Relaxed structures from a DFT study of Al(EtCp)Cl2 adsorbed on Al-terminated RuAl(100)

They can include metastable forms and reference structures, such as a clean host or a free molecule. Learned potentials proposed many of the starting structures, and made any amorphous part.

A slab (Al73C7Cl2H9Ru54), relaxed in rev-vdW-DF2 with the first 72 atoms held:
145
Lattice="12.6974 0 0 0 12.6974 0 0 0 27.5" pbc="T T F"
Al 0 0 6
Al 4.233 0 6
Al 8.465 0 6
Al 2.116 2.116 6
Al 6.349 2.116 6
Al 10.581 2.116 6
Al 0 4.233 6
Al 4.233 4.233 6
Al 8.465 4.233 6
Al 2.116 6.349 6
Al 6.349 6.349 6
Al 10.581 6.349 6
Al 0 8.465 6
Al 4.233 8.465 6
Al 8.465 8.465 6
Al 2.116 10.581 6
Al 6.349 10.581 6
Al 10.581 10.581 6
Ru 2.116 0 7.496
Ru 6.349 0 7.496
Ru 10.581 0 7.496
Ru 0 2.116 7.496
Ru 4.233 2.116 7.496
Ru 8.465 2.116 7.496
Ru 2.116 4.233 7.496
Ru 6.349 4.233 7.496
Ru 10.581 4.233 7.496
Ru 0 6.349 7.496
Ru 4.233 6.349 7.496
Ru 8.465 6.349 7.496
Ru 2.116 8.465 7.496
Ru 6.349 8.465 7.496
Ru 10.581 8.465 7.496
Ru 0 10.581 7.496
Ru 4.233 10.581 7.496
Ru 8.465 10.581 7.496
Al 0 0 8.993
Al 4.233 0 8.993
Al 8.465 0 8.993
Al 2.116 2.116 8.993
Al 6.349 2.116 8.993
Al 10.581 2.116 8.993
Al 0 4.233 8.993
Al 4.233 4.233 8.993
Al 8.465 4.233 8.993
Al 2.116 6.349 8.993
Al 6.349 6.349 8.993
Al 10.581 6.349 8.993
Al 0 8.465 8.993
Al 4.233 8.465 8.993
Al 8.465 8.465 8.993
Al 2.116 10.581 8.993
Al 6.349 10.581 8.993
Al 10.581 10.581 8.993
Ru 2.116 0 10.489
Ru 6.349 0 10.489
Ru 10.581 0 10.489
Ru 0 2.116 10.489
Ru 4.233 2.116 10.489
Ru 8.465 2.116 10.489
Ru 2.116 4.233 10.489
Ru 6.349 4.233 10.489
Ru 10.581 4.233 10.489
Ru 0 6.349 10.489
Ru 4.233 6.349 10.489
Ru 8.465 6.349 10.489
Ru 2.116 8.465 10.489
Ru 6.349 8.465 10.489
Ru 10.581 8.465 10.489
Ru 0 10.581 10.489
Ru 4.233 10.581 10.489
Ru 8.465 10.581 10.489
Al 6.349 2.121 11.948
Al 2.12 6.348 11.948
Al 10.579 6.345 11.938
Al 4.219 12.694 11.945
Al 8.496 0.01 11.974
Al 12.666 0.002 12.001
Al 2.106 2.116 11.958
Al 10.588 2.082 11.996
Al 0.005 4.217 11.952
Al 4.232 4.232 11.95
Al 8.461 4.238 11.95
Al 6.35 6.353 11.955
Al 0.008 8.474 11.952
Al 4.241 8.469 11.96
Al 8.454 8.458 11.961
Al 2.113 10.58 11.963
Al 6.343 10.573 11.955
Al 10.6 10.62 11.996
Ru 8.489 10.572 13.45
Ru 2.115 -0.001 13.516
Ru 4.231 2.118 13.533
Ru 8.473 2.121 13.512
Ru 2.12 4.233 13.518
Ru 6.343 4.234 13.518
Ru 10.583 4.248 13.494
Ru 0.007 6.344 13.509
Ru 4.234 6.348 13.524
Ru 8.465 6.373 13.525
Ru 2.123 8.459 13.523
Ru 6.376 8.477 13.536
Ru 10.565 8.455 13.463
Ru 4.252 10.582 13.549
Ru 12.673 10.591 13.539
Ru 6.319 12.693 13.487
Ru 12.684 2.096 13.556
Ru 10.592 12.691 13.935
Al 8.463 4.254 14.746
Al 10.582 6.367 14.749
Al 12.675 8.469 14.741
Al 4.218 0.002 14.773
Al 2.105 2.119 14.772
Al 6.366 2.112 14.76
Al 0.002 4.225 14.758
Al 4.233 4.234 14.774
Al 2.116 6.347 14.77
Al 6.357 6.361 14.766
Al 4.258 8.465 14.77
Al 2.11 10.57 14.755
Al 6.421 10.582 14.82
Al 8.332 12.665 14.761
Al 10.569 2.272 14.904
Al 0.129 12.672 14.949
Al 8.481 8.481 14.984
Al 10.542 10.39 15.005
Al 10.458 0.015 16.505
C 8.709 9.139 16.925
C 9.924 10.136 16.987
Cl 10.345 2.229 17.292
C 7.547 9.983 17.31
Cl 12.625 12.448 17.337
H 7.022 0.513 17.44
H 6.538 9.575 17.44
H 5.057 11.589 17.44
H 8.817 8.271 17.605
H 10.762 9.729 17.575
C 7.883 11.268 17.644
C 9.364 11.446 17.605
C 6.979 12.352 18.145
C 5.524 11.954 18.371
H 9.719 11.668 18.636
H 4.933 0.114 18.726
H 7.414 0.053 19.081
H 5.438 11.15 19.117

A slab (Al73C7Cl2H9Ru54), relaxed in rev-vdW-DF2 with the first 72 atoms held:
145
Lattice="12.6974 0 0 0 12.6974 0 0 0 27.5" pbc="T T F"
Al 0 0 6
Al 4.233 0 6
Al 8.465 0 6
Al 2.116 2.116 6
Al 6.349 2.116 6
Al 10.581 2.116 6
Al 0 4.233 6
Al 4.233 4.233 6
Al 8.465 4.233 6
Al 2.116 6.349 6
Al 6.349 6.349 6
Al 10.581 6.349 6
Al 0 8.465 6
Al 4.233 8.465 6
Al 8.465 8.465 6
Al 2.116 10.581 6
Al 6.349 10.581 6
Al 10.581 10.581 6
Ru 2.116 0 7.496
Ru 6.349 0 7.496
Ru 10.581 0 7.496
Ru 0 2.116 7.496
Ru 4.233 2.116 7.496
Ru 8.465 2.116 7.496
Ru 2.116 4.233 7.496
Ru 6.349 4.233 7.496
Ru 10.581 4.233 7.496
Ru 0 6.349 7.496
Ru 4.233 6.349 7.496
Ru 8.465 6.349 7.496
Ru 2.116 8.465 7.496
Ru 6.349 8.465 7.496
Ru 10.581 8.465 7.496
Ru 0 10.581 7.496
Ru 4.233 10.581 7.496
Ru 8.465 10.581 7.496
Al 0 0 8.993
Al 4.233 0 8.993
Al 8.465 0 8.993
Al 2.116 2.116 8.993
Al 6.349 2.116 8.993
Al 10.581 2.116 8.993
Al 0 4.233 8.993
Al 4.233 4.233 8.993
Al 8.465 4.233 8.993
Al 2.116 6.349 8.993
Al 6.349 6.349 8.993
Al 10.581 6.349 8.993
Al 0 8.465 8.993
Al 4.233 8.465 8.993
Al 8.465 8.465 8.993
Al 2.116 10.581 8.993
Al 6.349 10.581 8.993
Al 10.581 10.581 8.993
Ru 2.116 0 10.489
Ru 6.349 0 10.489
Ru 10.581 0 10.489
Ru 0 2.116 10.489
Ru 4.233 2.116 10.489
Ru 8.465 2.116 10.489
Ru 2.116 4.233 10.489
Ru 6.349 4.233 10.489
Ru 10.581 4.233 10.489
Ru 0 6.349 10.489
Ru 4.233 6.349 10.489
Ru 8.465 6.349 10.489
Ru 2.116 8.465 10.489
Ru 6.349 8.465 10.489
Ru 10.581 8.465 10.489
Ru 0 10.581 10.489
Ru 4.233 10.581 10.489
Ru 8.465 10.581 10.489
Al 8.463 0.001 11.942
Al 6.351 2.113 11.944
Al 4.23 4.233 11.938
Al 4.234 8.465 11.949
Al 8.462 8.457 11.95
Al 2.117 10.582 11.949
Al 6.348 10.582 11.95
Al 10.582 10.581 11.938
Al 0.005 0.011 11.953
Al 4.233 0 11.95
Al 2.106 2.114 11.953
Al 10.592 2.146 11.987
Al 8.493 4.242 11.981
Al 12.666 4.233 12.002
Al 10.584 6.317 12
Al 2.104 6.351 11.953
Al 6.357 6.354 11.951
Al 0.003 8.452 11.953
Ru 6.35 0.003 13.519
Ru 4.237 2.117 13.526
Ru 8.486 2.131 13.494
Ru 2.13 4.233 13.494
Ru 6.326 4.234 13.493
Ru 8.486 6.335 13.54
Ru 4.236 6.35 13.528
Ru 2.12 8.468 13.51
Ru 6.347 8.466 13.515
Ru 10.582 8.482 13.494
Ru 0.002 10.584 13.524
Ru 4.234 10.582 13.531
Ru 8.465 10.585 13.522
Ru 2.117 12.695 13.515
Ru 10.584 12.681 13.495
Ru 12.677 2.137 13.553
Ru 12.675 6.325 13.556
Ru 10.592 4.237 14.12
Al 8.462 0.014 14.743
Al 6.369 2.114 14.75
Al 0.004 0.009 14.769
Al 4.234 0.003 14.771
Al 2.118 2.108 14.755
Al 4.22 4.233 14.767
Al 8.299 4.214 14.842
Al 2.11 6.358 14.757
Al 6.362 6.354 14.766
Al 0.009 8.459 14.755
Al 4.232 8.464 14.77
Al 8.458 8.469 14.754
Al 2.115 10.581 14.769
Al 6.353 10.584 14.77
Al 10.582 10.577 14.766
Al 10.559 1.943 14.895
Al 10.576 6.552 14.943
Al 0.203 4.227 14.953
Al 10.662 4.326 16.585
H 8.869 0.221 17.396
Cl 0.177 4.123 17.358
Cl 10.465 6.539 17.35
H 5.612 4.074 17.528
C 8.945 1.291 17.606
H 6.793 1.917 17.615
C 7.843 2.193 17.735
H 7.713 5.474 17.716
C 10.121 1.972 17.883
H 11.119 1.545 17.977
C 8.315 3.448 18.1
C 9.774 3.366 18.174
C 7.502 4.664 18.442
C 5.996 4.419 18.503
H 5.46 5.343 18.762
H 10.308 3.906 18.967
H 5.743 3.654 19.252
H 7.855 5.064 19.409

A slab (Al73C7Cl2H9Ru54), relaxed in rev-vdW-DF2 with the first 72 atoms held:
145
Lattice="12.6974 0 0 0 12.6974 0 0 0 27.5" pbc="T T F"
Al 0 0 6
Al 4.233 0 6
Al 8.465 0 6
Al 2.116 2.116 6
Al 6.349 2.116 6
Al 10.581 2.116 6
Al 0 4.233 6
Al 4.233 4.233 6
Al 8.465 4.233 6
Al 2.116 6.349 6
Al 6.349 6.349 6
Al 10.581 6.349 6
Al 0 8.465 6
Al 4.233 8.465 6
Al 8.465 8.465 6
Al 2.116 10.581 6
Al 6.349 10.581 6
Al 10.581 10.581 6
Ru 2.116 0 7.496
Ru 6.349 0 7.496
Ru 10.581 0 7.496
Ru 0 2.116 7.496
Ru 4.233 2.116 7.496
Ru 8.465 2.116 7.496
Ru 2.116 4.233 7.496
Ru 6.349 4.233 7.496
Ru 10.581 4.233 7.496
Ru 0 6.349 7.496
Ru 4.233 6.349 7.496
Ru 8.465 6.349 7.496
Ru 2.116 8.465 7.496
Ru 6.349 8.465 7.496
Ru 10.581 8.465 7.496
Ru 0 10.581 7.496
Ru 4.233 10.581 7.496
Ru 8.465 10.581 7.496
Al 0 0 8.993
Al 4.233 0 8.993
Al 8.465 0 8.993
Al 2.116 2.116 8.993
Al 6.349 2.116 8.993
Al 10.581 2.116 8.993
Al 0 4.233 8.993
Al 4.233 4.233 8.993
Al 8.465 4.233 8.993
Al 2.116 6.349 8.993
Al 6.349 6.349 8.993
Al 10.581 6.349 8.993
Al 0 8.465 8.993
Al 4.233 8.465 8.993
Al 8.465 8.465 8.993
Al 2.116 10.581 8.993
Al 6.349 10.581 8.993
Al 10.581 10.581 8.993
Ru 2.116 0 10.489
Ru 6.349 0 10.489
Ru 10.581 0 10.489
Ru 0 2.116 10.489
Ru 4.233 2.116 10.489
Ru 8.465 2.116 10.489
Ru 2.116 4.233 10.489
Ru 6.349 4.233 10.489
Ru 10.581 4.233 10.489
Ru 0 6.349 10.489
Ru 4.233 6.349 10.489
Ru 8.465 6.349 10.489
Ru 2.116 8.465 10.489
Ru 6.349 8.465 10.489
Ru 10.581 8.465 10.489
Ru 0 10.581 10.489
Ru 4.233 10.581 10.489
Ru 8.465 10.581 10.489
Al 0.004 0.002 11.938
Al 4.227 4.232 11.948
Al 6.352 6.362 11.946
Al 0 8.461 11.948
Al 2.111 2.12 11.95
Al 6.339 2.085 11.974
Al 10.588 2.127 11.961
Al 8.474 4.238 11.956
Al 12.693 4.232 11.955
Al 2.117 6.349 11.95
Al 10.576 6.34 11.961
Al 4.233 8.475 11.958
Al 8.466 8.468 11.963
Al 2.132 10.576 11.952
Al 6.347 10.612 12.001
Al 10.572 10.573 11.951
Al 4.267 12.691 11.997
Al 8.426 12.68 11.996
Ru 10.592 0.016 13.462
Ru 4.227 2.108 13.511
Ru 8.474 2.094 13.451
Ru 12.674 2.116 13.524
Ru 2.115 4.238 13.518
Ru 10.569 4.205 13.536
Ru 6.353 4.262 13.482
Ru 0.001 6.347 13.523
Ru 4.232 6.35 13.534
Ru 2.116 8.461 13.518
Ru 6.35 8.466 13.516
Ru 10.587 8.458 13.524
Ru 0.004 10.574 13.509
Ru 8.455 10.606 13.539
Ru 2.101 12.695 13.494
Ru 8.463 6.329 13.553
Ru 4.252 10.595 13.556
Ru 6.355 12.687 13.933
Al 12.68 -0.001 14.748
Al 2.094 2.118 14.746
Al 10.577 10.604 14.741
Al 6.38 2.25 14.76
Al 4.238 4.215 14.76
Al 8.463 4.16 14.823
Al 12.685 4.224 14.766
Al 2.115 6.348 14.774
Al 10.583 6.322 14.769
Al 6.348 6.361 14.778
Al 0.002 8.466 14.77
Al 4.23 8.476 14.772
Al 8.476 8.473 14.755
Al 2.123 10.579 14.758
Al 4.077 0.012 14.904
Al 6.374 10.453 14.948
Al 8.656 0.04 15.003
Al 10.566 2.1 14.983
Al 6.336 0.124 16.503
C 9.915 1.869 16.926
C 8.913 0.657 16.987
Cl 4.121 0.237 17.293
C 9.069 3.029 17.31
Cl 6.599 10.655 17.337
H 5.89 3.666 17.39
H 9.466 4.044 17.44
C 7.603 1.216 17.605
H 10.783 1.757 17.605
C 7.783 2.697 17.641
H 9.317 12.513 17.572
C 6.723 3.639 18.125
H 7.133 4.663 18.161
H 7.385 0.851 18.632
H 5.633 2.275 19.439
C 6.14 3.249 19.489
H 5.402 3.994 19.82
H 6.93 3.186 20.251

A slab (Al73C7Cl2H9Ru54), relaxed in rev-vdW-DF2 with the first 72 atoms held:
145
Lattice="12.6974 0 0 0 12.6974 0 0 0 27.5" pbc="T T F"
Al 0 0 6
Al 4.233 0 6
Al 8.465 0 6
Al 2.116 2.116 6
Al 6.349 2.116 6
Al 10.581 2.116 6
Al 0 4.233 6
Al 4.233 4.233 6
Al 8.465 4.233 6
Al 2.116 6.349 6
Al 6.349 6.349 6
Al 10.581 6.349 6
Al 0 8.465 6
Al 4.233 8.465 6
Al 8.465 8.465 6
Al 2.116 10.581 6
Al 6.349 10.581 6
Al 10.581 10.581 6
Ru 2.116 0 7.496
Ru 6.349 0 7.496
Ru 10.581 0 7.496
Ru 0 2.116 7.496
Ru 4.233 2.116 7.496
Ru 8.465 2.116 7.496
Ru 2.116 4.233 7.496
Ru 6.349 4.233 7.496
Ru 10.581 4.233 7.496
Ru 0 6.349 7.496
Ru 4.233 6.349 7.496
Ru 8.465 6.349 7.496
Ru 2.116 8.465 7.496
Ru 6.349 8.465 7.496
Ru 10.581 8.465 7.496
Ru 0 10.581 7.496
Ru 4.233 10.581 7.496
Ru 8.465 10.581 7.496
Al 0 0 8.993
Al 4.233 0 8.993
Al 8.465 0 8.993
Al 2.116 2.116 8.993
Al 6.349 2.116 8.993
Al 10.581 2.116 8.993
Al 0 4.233 8.993
Al 4.233 4.233 8.993
Al 8.465 4.233 8.993
Al 2.116 6.349 8.993
Al 6.349 6.349 8.993
Al 10.581 6.349 8.993
Al 0 8.465 8.993
Al 4.233 8.465 8.993
Al 8.465 8.465 8.993
Al 2.116 10.581 8.993
Al 6.349 10.581 8.993
Al 10.581 10.581 8.993
Ru 2.116 0 10.489
Ru 6.349 0 10.489
Ru 10.581 0 10.489
Ru 0 2.116 10.489
Ru 4.233 2.116 10.489
Ru 8.465 2.116 10.489
Ru 2.116 4.233 10.489
Ru 6.349 4.233 10.489
Ru 10.581 4.233 10.489
Ru 0 6.349 10.489
Ru 4.233 6.349 10.489
Ru 8.465 6.349 10.489
Ru 2.116 8.465 10.489
Ru 6.349 8.465 10.489
Ru 10.581 8.465 10.489
Ru 0 10.581 10.489
Ru 4.233 10.581 10.489
Ru 8.465 10.581 10.489
Al 4.235 -0.001 11.942
Al 2.116 2.117 11.938
Al 6.349 2.116 11.95
Al 10.58 2.116 11.949
Al 8.464 4.232 11.949
Al 8.467 8.465 11.938
Al 6.346 10.584 11.944
Al 8.464 0 11.95
Al 4.235 4.241 11.95
Al 12.694 4.245 11.953
Al 6.34 6.344 11.951
Al 10.593 6.346 11.953
Al 2.114 6.38 12
Al 0.031 8.465 12.002
Al 4.204 8.457 11.981
Al 2.105 10.552 11.987
Al 10.592 10.584 11.953
Al 12.692 12.686 11.953
Ru 2.112 0.017 13.493
Ru 10.58 0.003 13.515
Ru 4.232 2.113 13.522
Ru 8.463 2.116 13.531
Ru 12.695 2.115 13.524
Ru 2.115 4.217 13.495
Ru 6.35 4.232 13.516
Ru 10.578 4.23 13.51
Ru 8.461 6.348 13.529
Ru 4.211 6.363 13.54
Ru 6.371 8.464 13.495
Ru 10.565 8.465 13.493
Ru 4.21 10.567 13.495
Ru 8.46 10.581 13.526
Ru 6.347 12.695 13.519
Ru 0.023 6.373 13.556
Ru 0.02 10.561 13.552
Ru 2.103 8.463 14.117
Al 4.234 12.685 14.742
Al 2.115 2.121 14.766
Al 6.344 2.114 14.77
Al 10.582 2.117 14.769
Al 4.24 4.229 14.755
Al 8.465 4.233 14.77
Al 12.688 4.239 14.756
Al 6.335 6.344 14.767
Al 10.587 6.34 14.756
Al 4.394 8.484 14.839
Al 8.475 8.466 14.771
Al 6.329 10.583 14.75
Al 10.579 10.59 14.754
Al 8.463 12.695 14.77
Al 12.693 12.689 14.768
Al 2.123 6.149 14.942
Al 12.49 8.47 14.95
Al 2.137 10.758 14.897
Al 2.026 8.379 16.58
Cl 2.252 6.174 17.357
Cl 12.507 8.559 17.353
H 3.747 12.528 17.389
H 5.851 10.847 17.606
C 3.689 11.456 17.596
H 4.981 7.282 17.72
C 4.801 10.569 17.729
C 2.521 10.755 17.868
H 1.517 11.168 17.962
C 4.347 9.307 18.088
C 2.887 9.368 18.164
H 6.256 8.384 18.255
C 5.198 8.114 18.416
H 2.352 8.824 18.953
C 4.998 7.605 19.849
H 3.967 7.257 20.003
H 5.671 6.761 20.059
H 5.203 8.401 20.58
